Relaxed structures: Pnnm CrB4(001) on Fm-3m LaTe(100)

4 cells of CrB4(001) on 5 of LaTe(100), with [100] along [011]; the film is strained by +4.8% and −2.8% in the plane and −0.2% along its normal. The learned potential PET-MAD placed the film on the substrate, for up to three pairs of terminations. DFT then relaxed up to 6 Å on each side of the interface, with the rest of the substrate held and the rest of the film rigid, and the same atoms of each slab alone.

The interface (112 B, 28 Cr, 20 La and 20 Te atoms), relaxed in r2SCAN+rVV10:
180
Lattice="4.5725 0 0 0 22.8623 0 0 0 34.56" pbc="T T F"
Te 0.015 4.565 6.79
Te 0.015 9.137 6.79
Te 0.015 13.71 6.79
Te 0.015 18.282 6.79
Te 0.015 22.855 6.79
La 2.302 2.28 7.203
La 2.302 6.853 7.203
La 2.302 11.425 7.203
La 2.302 15.998 7.203
La 2.302 20.57 7.203
La 0.008 4.566 10.123
La 0.008 9.139 10.123
La 0.008 13.711 10.123
La 0.008 18.284 10.123
La 0.008 22.856 10.123
Te 2.295 2.281 10.278
Te 2.295 6.853 10.278
Te 2.295 11.426 10.278
Te 2.295 15.998 10.278
Te 2.295 20.571 10.278
La 2.311 6.859 13.335
La 2.292 11.424 13.339
La 2.322 2.315 13.492
Te 0.037 4.579 13.525
Te 0.016 9.141 13.457
Te 4.57 13.703 13.529
La 2.286 15.969 13.494
La 2.305 20.574 13.486
Te 0.028 0.016 13.608
Te 0.008 18.268 13.608
Te 2.419 6.981 16.377
Te 2.208 11.285 16.386
Te 2.456 2.566 16.724
Te 2.181 15.72 16.723
Te 2.32 20.577 16.674
La 0.085 0.123 17.295
La 0.149 4.873 17.345
La 4.49 13.403 17.343
La 4.558 18.168 17.293
La 0.024 9.13 17.438
B 3.319 10.939 19.45
Cr 2.326 20.589 19.439
B 1.315 1.616 19.51
Cr 2.308 3.425 19.463
B 1.337 7.38 19.454
Cr 2.344 14.893 19.463
B 3.337 16.701 19.511
B 1.35 18.774 19.547
B 3.3 22.404 19.549
B 3.275 5.257 19.56
B 1.653 5.672 19.571
B 2.977 6.941 19.629
Cr 2.328 9.16 19.566
B 1.678 11.38 19.635
B 2.999 12.646 19.571
B 1.376 13.061 19.56
B 3 18.36 19.564
B 1.651 22.82 19.562
B 2.975 1.186 19.653
B 1.676 17.13 19.651
B 3.567 2.408 20.815
B 0.761 2.74 20.793
B 3.877 4.131 20.795
B 1.083 4.472 20.801
Cr 0.036 6.296 20.828
B 3.58 8.131 20.842
B 0.767 8.443 20.82
B 3.887 9.876 20.82
B 1.072 10.188 20.842
Cr 0.044 12.023 20.832
B 3.57 13.846 20.801
B 0.775 14.186 20.796
B 3.892 15.577 20.793
B 1.085 15.909 20.815
B 3.565 19.558 20.804
B 0.769 19.899 20.796
B 3.883 21.28 20.797
B 1.087 21.622 20.804
Cr 0.038 0.58 20.858
Cr 0.041 17.737 20.859
B 3.076 1.32 22.276
B 1.286 1.629 22.267
Cr 2.324 3.441 22.274
B 3.364 5.246 22.268
B 1.575 5.564 22.266
B 3.075 7.028 22.279
B 1.287 7.342 22.268
Cr 2.327 9.159 22.293
B 3.366 10.976 22.269
B 1.577 11.291 22.279
B 3.078 12.754 22.267
B 1.289 13.072 22.268
Cr 2.329 14.877 22.274
B 3.367 16.689 22.268
B 1.576 16.998 22.275
B 3.081 18.473 22.271
B 1.291 18.781 22.272
Cr 2.326 20.59 22.275
B 3.361 22.399 22.272
B 1.571 22.707 22.27
Cr 0.038 0.584 23.691
B 3.593 2.4 23.691
B 0.796 2.707 23.691
B 3.862 4.179 23.692
B 1.062 4.489 23.69
Cr 0.038 6.3 23.691
B 3.593 8.116 23.691
B 0.796 8.423 23.691
B 3.862 9.895 23.692
B 1.062 10.204 23.69
Cr 0.038 12.016 23.691
B 3.593 13.832 23.691
B 0.796 14.138 23.691
B 3.862 15.61 23.692
B 1.062 15.92 23.69
Cr 0.038 17.731 23.691
B 3.593 19.547 23.691
B 0.796 19.854 23.691
B 3.862 21.326 23.692
B 1.062 21.635 23.69
B 3.054 1.305 25.083
B 1.286 1.628 25.086
Cr 2.328 3.445 25.065
B 3.368 5.257 25.088
B 1.596 5.582 25.083
B 3.054 7.021 25.083
B 1.286 7.344 25.086
Cr 2.328 9.161 25.065
B 3.368 10.972 25.088
B 1.596 11.298 25.083
B 3.054 12.736 25.083
B 1.286 13.059 25.086
Cr 2.328 14.876 25.065
B 3.368 16.688 25.088
B 1.596 17.013 25.083
B 3.054 18.452 25.083
B 1.286 18.775 25.086
Cr 2.328 20.592 25.065
B 3.368 22.404 25.088
B 1.596 22.729 25.083
Cr 0.04 0.585 26.459
Cr 0.04 6.3 26.459
Cr 0.04 12.016 26.459
Cr 0.04 17.731 26.459
B 3.566 2.397 26.555
B 0.751 2.719 26.567
B 3.901 4.169 26.569
B 1.089 4.492 26.561
B 3.566 8.113 26.555
B 0.751 8.435 26.567
B 3.901 9.884 26.569
B 1.089 10.208 26.561
B 3.566 13.828 26.555
B 0.751 14.151 26.567
B 3.901 15.6 26.569
B 1.089 15.923 26.561
B 3.566 19.544 26.555
B 0.751 19.866 26.567
B 3.901 21.316 26.569
B 1.089 21.639 26.561
B 2.972 1.209 27.712
B 1.682 5.681 27.715
B 2.972 6.925 27.712
B 1.682 11.397 27.715
B 2.972 12.64 27.712
B 1.682 17.112 27.715
B 2.972 18.356 27.712
B 1.682 22.828 27.715
B 1.356 1.626 27.794
Cr 2.327 3.443 27.816
B 3.296 5.262 27.797
B 1.356 7.342 27.794
Cr 2.327 9.159 27.816
B 3.296 10.977 27.797
B 1.356 13.057 27.794
Cr 2.327 14.875 27.816
B 3.296 16.693 27.797
B 1.356 18.773 27.794
Cr 2.327 20.59 27.816
B 3.296 22.409 27.797

The strained slab of Pnnm CrB4(001) alone (112 B and 28 Cr atoms), relaxed in r2SCAN+rVV10:
140
Lattice="4.5725 0 0 0 22.8623 0 0 0 21.6" pbc="T T F"
B 1.372 1.645 6.645
B 3.298 5.243 6.645
B 1.372 7.361 6.645
B 3.298 10.959 6.645
B 1.372 13.076 6.645
B 3.298 16.675 6.645
B 1.372 18.792 6.645
B 3.298 22.39 6.645
B 2.974 1.186 6.746
Cr 2.335 3.444 6.683
B 1.696 5.702 6.746
B 2.974 6.902 6.746
Cr 2.335 9.16 6.683
B 1.696 11.417 6.746
B 2.974 12.618 6.746
Cr 2.335 14.875 6.683
B 1.696 17.133 6.746
B 2.974 18.333 6.746
Cr 2.335 20.591 6.683
B 1.696 22.849 6.746
B 3.572 2.408 7.939
B 0.763 2.751 7.908
B 3.908 4.137 7.907
B 1.098 4.48 7.939
B 3.572 8.124 7.939
B 0.763 8.467 7.908
B 3.908 9.853 7.907
B 1.098 10.196 7.939
B 3.572 13.839 7.939
B 0.763 14.183 7.908
B 3.908 15.568 7.907
B 1.098 15.911 7.939
B 3.572 19.555 7.939
B 0.763 19.898 7.908
B 3.908 21.284 7.907
B 1.098 21.627 7.939
Cr 0.049 0.587 7.957
Cr 0.049 6.302 7.957
Cr 0.049 12.018 7.957
Cr 0.049 17.733 7.957
B 3.085 1.316 9.391
B 1.294 1.635 9.385
Cr 2.336 3.445 9.408
B 3.377 5.253 9.386
B 1.586 5.573 9.389
B 3.085 7.031 9.391
B 1.294 7.351 9.385
Cr 2.336 9.16 9.408
B 3.377 10.969 9.386
B 1.586 11.289 9.389
B 3.085 12.747 9.391
B 1.294 13.066 9.385
Cr 2.336 14.876 9.408
B 3.377 16.685 9.386
B 1.586 17.005 9.389
B 3.085 18.462 9.391
B 1.294 18.782 9.385
Cr 2.336 20.591 9.408
B 3.377 22.4 9.386
B 1.586 22.72 9.389
Cr 0.048 0.585 10.807
B 3.602 2.401 10.807
B 0.805 2.708 10.808
B 3.871 4.18 10.808
B 1.072 4.489 10.807
Cr 0.048 6.301 10.807
B 3.602 8.117 10.807
B 0.805 8.424 10.808
B 3.871 9.896 10.808
B 1.072 10.205 10.807
Cr 0.048 12.017 10.807
B 3.602 13.832 10.807
B 0.805 14.139 10.808
B 3.871 15.611 10.808
B 1.072 15.921 10.807
Cr 0.048 17.732 10.807
B 3.602 19.548 10.807
B 0.805 19.855 10.808
B 3.871 21.327 10.808
B 1.072 21.636 10.807
B 3.063 1.306 12.2
B 1.295 1.629 12.203
Cr 2.338 3.446 12.182
B 3.377 5.258 12.205
B 1.606 5.583 12.2
B 3.063 7.022 12.2
B 1.295 7.345 12.203
Cr 2.338 9.162 12.182
B 3.377 10.973 12.205
B 1.606 11.299 12.2
B 3.063 12.737 12.2
B 1.295 13.06 12.203
Cr 2.338 14.877 12.182
B 3.377 16.689 12.205
B 1.606 17.014 12.2
B 3.063 18.453 12.2
B 1.295 18.776 12.203
Cr 2.338 20.593 12.182
B 3.377 22.405 12.205
B 1.606 22.73 12.2
Cr 0.05 0.586 13.576
Cr 0.05 6.301 13.576
Cr 0.05 12.017 13.576
Cr 0.05 17.732 13.576
B 3.576 2.398 13.672
B 0.761 2.72 13.684
B 3.911 4.17 13.686
B 1.099 4.493 13.677
B 3.576 8.114 13.672
B 0.761 8.436 13.684
B 3.911 9.885 13.686
B 1.099 10.209 13.677
B 3.576 13.829 13.672
B 0.761 14.152 13.684
B 3.911 15.601 13.686
B 1.099 15.924 13.677
B 3.576 19.545 13.672
B 0.761 19.867 13.684
B 3.911 21.317 13.686
B 1.099 21.64 13.677
B 2.982 1.21 14.829
B 1.692 5.682 14.832
B 2.982 6.926 14.829
B 1.692 11.398 14.832
B 2.982 12.641 14.829
B 1.692 17.113 14.832
B 2.982 18.357 14.829
B 1.692 22.829 14.832
B 1.365 1.627 14.911
Cr 2.337 3.445 14.933
B 3.305 5.263 14.914
B 1.365 7.343 14.911
Cr 2.337 9.16 14.933
B 3.305 10.978 14.914
B 1.365 13.058 14.911
Cr 2.337 14.876 14.933
B 3.305 16.694 14.914
B 1.365 18.774 14.911
Cr 2.337 20.591 14.933
B 3.305 22.41 14.914
